Relaxed crystal structures

TlAgSe (Pnma), relaxed in HSE06+D3:
{"group": "Pnma", "cell": {"a": 7.998, "b": 4.587, "c": 7.594}, "sites": [["Ag", "4c", 0.1716, 0.25, 0.4125], ["Tl", "4c", 0.0013, 0.25, 0.8206], ["Se", "4c", 0.3117, 0.25, 0.0975]]}

RbSrSb (Pnma), relaxed in HSE06+D3:
{"group": "Pnma", "cell": {"a": 9.079, "b": 5.43, "c": 9.526}, "sites": [["Sr", "4c", 0.1511, 0.25, 0.4186], ["Rb", "4c", 0.0096, 0.25, 0.8257], ["Sb", "4c", 0.2893, 0.25, 0.1025]]}

RbBaAs (P63/mmc), relaxed in HSE06+D3:
{"group": "P6_3/mmc", "cell": {"a": 5.658, "c": 6.98}, "sites": [["Rb", "2a", 0, 0, 0], ["Ba", "2c", "1/3", "2/3", 0.25], ["As", "2d", "1/3", "2/3", 0.75]]}

CsSrAs (Pnma), relaxed in HSE06+D3:
{"group": "Pnma", "cell": {"a": 9.184, "b": 5.282, "c": 8.698}, "sites": [["Sr", "4c", 0.1483, 0.25, 0.4203], ["Cs", "4c", 0.0076, 0.25, 0.8427], ["As", "4c", 0.3118, 0.25, 0.1089]]}

InSeI (Pnma), relaxed in HSE06+D3:
{"group": "Pnma", "cell": {"a": 14.444, "b": 4.041, "c": 6.752}, "sites": [["In", "4c", 0.2883, 0.25, 0.3992], ["Se", "4c", 0.3142, 0.25, 0.7831], ["I", "4c", 0.4566, 0.25, 0.2399]]}

InSeI (Pnma), relaxed in HSE06+D3:
{"group": "Pnma", "cell": {"a": 16.531, "b": 4.104, "c": 5.83}, "sites": [["In", "4c", 0.3122, 0.25, 0.0037], ["Se", "4c", 0.1756, 0.25, 0.7807], ["I", "4c", 0.4404, 0.25, 0.727]]}

CsAgSe (P63/mmc), relaxed in HSE06+D3:
{"group": "P6_3/mmc", "cell": {"a": 4.522, "c": 10.346}, "sites": [["Cs", "2a", 0, 0, 0], ["Ag", "2c", "1/3", "2/3", 0.25], ["Se", "2d", "1/3", "2/3", 0.75]]}

CsAgSe (P4/nmm), relaxed in HSE06+D3:
{"group": "P4/nmm", "origin": 2, "cell": {"a": 4.577, "c": 8.081}, "sites": [["Cs", "2c", 0.25, 0.25, 0.3506], ["Ag", "2a", 0.75, 0.25, 0], ["Se", "2c", 0.25, 0.25, 0.8089]]}

SnAsI (Pnma), relaxed in rev-vdW-DF2:
{"group": "Pnma", "cell": {"a": 16.319, "b": 4.175, "c": 5.97}, "sites": [["Sn", "4c", 0.2982, 0.25, 0.0279], ["As", "4c", 0.1602, 0.25, 0.7863], ["I", "4c", 0.4304, 0.25, 0.7307]]}

HgI2 (Pnma), relaxed in HSE06+D3:
{"group": "Pnma", "cell": {"a": 7.351, "b": 4.369, "c": 14.542}, "sites": [["Hg", "4c", 1.0375, 0.25, 0.3171], ["I", "4c", 0.4014, 0.25, 0.3627], ["I", "4c", 0.1432, 0.25, 0.5989]]}
